Relaxed structures from a DFT study of SiH3N(C(CH3)(NCH3))(CH3) adsorbed on Cu(111)

They can include metastable forms and reference structures, such as a clean host or a free molecule. Learned potentials proposed many of the starting structures, and made any amorphous part.

A slab (C4Cu64H12N2Si), relaxed in rev-vdW-DF2 with the first 32 atoms held:
83
Lattice="10.2041 0 0 -5.102 8.837 0 0 0 25" pbc="T T F"
Cu 1.276 0.736 6
Cu 3.826 0.736 6
Cu 6.378 0.736 6
Cu 8.929 0.736 6
Cu 0 2.946 6
Cu 2.551 2.946 6
Cu 5.102 2.946 6
Cu 7.653 2.946 6
Cu -1.276 5.155 6
Cu 1.275 5.155 6
Cu 3.826 5.155 6
Cu 6.378 5.155 6
Cu -2.551 7.364 6
Cu 0 7.364 6
Cu 2.551 7.364 6
Cu 5.102 7.364 6
Cu 0 0 8.083
Cu 2.551 0 8.083
Cu 5.102 0 8.083
Cu 7.653 0 8.083
Cu -1.276 2.209 8.083
Cu 1.275 2.209 8.083
Cu 3.826 2.209 8.083
Cu 6.378 2.209 8.083
Cu -2.551 4.418 8.083
Cu 0 4.418 8.083
Cu 2.551 4.418 8.083
Cu 5.102 4.418 8.083
Cu -3.827 6.628 8.083
Cu -1.276 6.628 8.083
Cu 1.276 6.628 8.083
Cu 3.826 6.628 8.083
Cu 2.519 1.493 10.139
Cu 5.074 1.494 10.15
Cu 1.233 3.697 10.142
Cu 3.792 3.706 10.133
Cu 2.523 5.916 10.12
Cu 5.067 5.912 10.125
Cu -3.859 8.118 10.13
Cu 1.238 8.122 10.133
Cu -0.054 1.486 10.183
Cu 7.635 1.485 10.199
Cu -1.319 3.699 10.19
Cu 6.349 3.693 10.151
Cu -2.572 5.901 10.165
Cu -0.048 5.907 10.153
Cu -1.308 8.117 10.153
Cu 3.791 8.152 10.175
Cu 1.269 0.747 12.182
Cu 6.298 0.744 12.192
Cu 3.777 0.761 12.222
Cu 0.008 2.966 12.205
Cu 2.519 2.969 12.194
Cu 5.011 2.969 12.2
Cu 7.536 2.97 12.238
Cu 1.267 5.196 12.16
Cu 3.78 5.183 12.196
Cu 6.295 5.204 12.199
Cu -2.602 7.409 12.207
Cu -0.047 7.4 12.2
Cu 2.491 7.38 12.159
Cu 5.072 7.374 12.168
Cu -1.321 5.209 12.274
Cu 8.906 0.754 12.397
H 7.419 2.64 13.859
H -1.003 5.319 13.889
Si -1.758 3.874 14.187
N 9.142 0.767 14.464
H 2.855 7.883 14.531
N -0.28 2.956 14.731
H 0.828 4.739 14.803
H 4.548 7.591 14.975
C 3.715 8.31 15.07
C -0.383 1.634 15.163
H 1.751 3.306 15.266
C 0.767 3.789 15.351
H -2.457 4.347 15.431
H 3.431 8.404 16.131
H 1.444 1.363 16.235
C 0.362 1.274 16.422
H 0.553 4.014 16.41
H 0.168 0.245 16.733
H 0.118 1.954 17.251

A slab (C4Cu64H12N2Si), relaxed in rev-vdW-DF2 with the first 32 atoms held:
83
Lattice="10.2041 0 0 -5.102 8.837 0 0 0 25" pbc="T T F"
Cu 1.276 0.736 6
Cu 3.826 0.736 6
Cu 6.378 0.736 6
Cu 8.929 0.736 6
Cu 0 2.946 6
Cu 2.551 2.946 6
Cu 5.102 2.946 6
Cu 7.653 2.946 6
Cu -1.276 5.155 6
Cu 1.275 5.155 6
Cu 3.826 5.155 6
Cu 6.378 5.155 6
Cu -2.551 7.364 6
Cu 0 7.364 6
Cu 2.551 7.364 6
Cu 5.102 7.364 6
Cu 0 0 8.083
Cu 2.551 0 8.083
Cu 5.102 0 8.083
Cu 7.653 0 8.083
Cu -1.276 2.209 8.083
Cu 1.275 2.209 8.083
Cu 3.826 2.209 8.083
Cu 6.378 2.209 8.083
Cu -2.551 4.418 8.083
Cu 0 4.418 8.083
Cu 2.551 4.418 8.083
Cu 5.102 4.418 8.083
Cu -3.827 6.628 8.083
Cu -1.276 6.628 8.083
Cu 1.276 6.628 8.083
Cu 3.826 6.628 8.083
Cu 7.618 1.499 10.13
Cu -1.313 3.702 10.137
Cu 1.24 3.702 10.136
Cu 3.793 3.699 10.137
Cu 6.345 3.704 10.141
Cu -2.587 5.912 10.142
Cu -0.039 5.91 10.139
Cu 2.516 5.91 10.142
Cu 5.072 5.908 10.136
Cu 1.238 8.121 10.142
Cu 3.791 8.12 10.137
Cu -0.016 1.482 10.175
Cu 2.503 1.478 10.202
Cu 5.056 1.489 10.155
Cu -3.861 8.144 10.184
Cu -1.312 8.127 10.156
Cu 3.8 0.76 12.244
Cu 6.352 0.762 12.19
Cu 8.86 0.761 12.172
Cu -0.051 2.989 12.176
Cu 2.511 3.001 12.179
Cu 5.068 2.987 12.194
Cu 7.611 2.973 12.205
Cu -1.319 5.177 12.213
Cu 1.227 5.185 12.199
Cu 3.785 5.185 12.197
Cu 6.336 5.177 12.214
Cu -2.596 7.366 12.194
Cu -0.033 7.373 12.198
Cu 2.502 7.383 12.202
Cu 5.045 7.366 12.175
Cu 1.21 0.757 12.412
H 3.795 0.41 13.971
H 9.147 0.296 14.674
N 1.032 0.825 14.678
H 1.991 4.677 14.816
H 5.205 7.793 14.759
Si 3.606 1.367 15.149
C 1.085 2.055 15.146
C 5.018 8.821 15.104
N 2.335 2.608 15.152
H 4.865 2.155 15.304
H -0.073 3.852 15.314
H 3.629 4.242 15.334
H -1.022 2.356 15.468
C 2.566 4.014 15.484
C -0.065 2.828 15.717
H 4.924 8.806 16.204
H 3.385 0.487 16.337
H 2.299 4.231 16.532
H 0.025 2.903 16.814

A slab (C4Cu64H12N2Si), relaxed in rev-vdW-DF2 with the first 32 atoms held:
83
Lattice="10.2041 0 0 -5.102 8.837 0 0 0 25" pbc="T T F"
Cu 1.276 0.736 6
Cu 3.826 0.736 6
Cu 6.378 0.736 6
Cu 8.929 0.736 6
Cu 0 2.946 6
Cu 2.551 2.946 6
Cu 5.102 2.946 6
Cu 7.653 2.946 6
Cu -1.276 5.155 6
Cu 1.275 5.155 6
Cu 3.826 5.155 6
Cu 6.378 5.155 6
Cu -2.551 7.364 6
Cu 0 7.364 6
Cu 2.551 7.364 6
Cu 5.102 7.364 6
Cu 0 0 8.083
Cu 2.551 0 8.083
Cu 5.102 0 8.083
Cu 7.653 0 8.083
Cu -1.276 2.209 8.083
Cu 1.275 2.209 8.083
Cu 3.826 2.209 8.083
Cu 6.378 2.209 8.083
Cu -2.551 4.418 8.083
Cu 0 4.418 8.083
Cu 2.551 4.418 8.083
Cu 5.102 4.418 8.083
Cu -3.827 6.628 8.083
Cu -1.276 6.628 8.083
Cu 1.276 6.628 8.083
Cu 3.826 6.628 8.083
Cu -0.039 1.501 10.133
Cu 5.073 1.485 10.134
Cu -1.292 3.692 10.121
Cu 6.356 3.7 10.136
Cu -2.574 5.902 10.141
Cu 2.516 5.909 10.134
Cu 5.069 5.909 10.133
Cu -3.86 8.127 10.146
Cu -1.304 8.117 10.145
Cu 1.246 8.115 10.142
Cu 2.515 1.514 10.203
Cu 7.639 1.493 10.175
Cu 1.252 3.679 10.225
Cu 3.764 3.688 10.18
Cu -0.033 5.903 10.151
Cu 3.796 8.128 10.158
Cu 3.808 0.739 12.195
Cu 1.208 0.754 12.206
Cu 6.344 0.754 12.206
Cu 5.083 2.956 12.154
Cu 7.586 2.979 12.229
Cu -1.314 5.196 12.225
Cu 1.248 5.212 12.194
Cu 3.785 5.199 12.176
Cu 6.318 5.194 12.191
Cu -2.587 7.385 12.192
Cu -0.037 7.389 12.217
Cu 2.506 7.389 12.214
Cu 5.062 7.369 12.209
Cu 8.895 0.733 12.271
Cu -0.078 2.95 12.271
Cu 2.518 2.963 12.481
H -1.4 3.765 13.131
Si 0.255 1.368 14.301
N 2.618 3.162 14.545
H 4.667 2.744 14.573
H 4.31 4.472 14.778
H 9.174 0.886 14.917
H 1.337 0.575 14.979
C 3.965 3.453 15.04
N 0.387 2.985 15.13
C 1.602 3.574 15.28
H -0.964 4.606 15.442
H -1.676 2.985 15.478
C -0.794 3.567 15.769
H 4.04 3.32 16.133
H 0.968 5.451 16.087
C 1.723 4.679 16.297
H 2.707 5.154 16.258
H -0.71 3.542 16.867
H 1.541 4.314 17.32

A slab (C4Cu64H12N2Si), relaxed in rev-vdW-DF2 with the first 32 atoms held:
83
Lattice="10.2041 0 0 -5.102 8.837 0 0 0 25" pbc="T T F"
Cu 1.276 0.736 6
Cu 3.826 0.736 6
Cu 6.378 0.736 6
Cu 8.929 0.736 6
Cu 0 2.946 6
Cu 2.551 2.946 6
Cu 5.102 2.946 6
Cu 7.653 2.946 6
Cu -1.276 5.155 6
Cu 1.275 5.155 6
Cu 3.826 5.155 6
Cu 6.378 5.155 6
Cu -2.551 7.364 6
Cu 0 7.364 6
Cu 2.551 7.364 6
Cu 5.102 7.364 6
Cu 0 0 8.083
Cu 2.551 0 8.083
Cu 5.102 0 8.083
Cu 7.653 0 8.083
Cu -1.276 2.209 8.083
Cu 1.275 2.209 8.083
Cu 3.826 2.209 8.083
Cu 6.378 2.209 8.083
Cu -2.551 4.418 8.083
Cu 0 4.418 8.083
Cu 2.551 4.418 8.083
Cu 5.102 4.418 8.083
Cu -3.827 6.628 8.083
Cu -1.276 6.628 8.083
Cu 1.276 6.628 8.083
Cu 3.826 6.628 8.083
Cu -0.021 1.499 10.144
Cu 7.624 1.487 10.146
Cu -1.299 3.696 10.147
Cu 3.795 3.711 10.136
Cu -2.586 5.916 10.135
Cu -3.864 8.122 10.138
Cu -1.302 8.119 10.143
Cu 1.256 8.109 10.149
Cu 2.521 1.5 10.155
Cu 5.064 1.505 10.157
Cu 1.259 3.714 10.188
Cu 6.338 3.703 10.161
Cu -0.016 5.905 10.163
Cu 2.516 5.886 10.18
Cu 5.059 5.908 10.162
Cu 3.787 8.112 10.156
Cu 3.789 0.743 12.21
Cu 1.238 0.76 12.212
Cu 6.346 0.771 12.189
Cu 8.899 0.769 12.183
Cu 2.54 2.943 12.249
Cu -0.042 2.957 12.217
Cu 7.614 2.966 12.215
Cu -1.352 5.172 12.18
Cu 6.357 5.194 12.213
Cu -2.598 7.398 12.2
Cu -0.048 7.423 12.21
Cu 2.529 7.372 12.25
Cu 5.075 7.396 12.209
Cu 5.071 2.97 12.261
Cu 1.188 5.175 12.296
Cu 3.818 5.183 12.294
H 3.815 3.683 13.2
H 0.922 4.886 13.855
Si 1.86 6.343 14.299
H -1.218 5.683 14.898
H 8.175 1.145 14.955
H 4.217 8.625 15.002
N 0.36 7.011 15.144
H 2.678 5.503 15.231
H -1.73 7.362 15.155
N 2.237 8.044 15.203
C 8.385 0.173 15.436
H 4.834 1 15.518
C -0.99 6.602 15.457
C 0.974 8.128 15.586
C 5.405 0.426 16.271
H 8.548 0.336 16.515
H -1.11 6.388 16.534
H 6.133 1.102 16.735
H 4.694 0.072 17.03
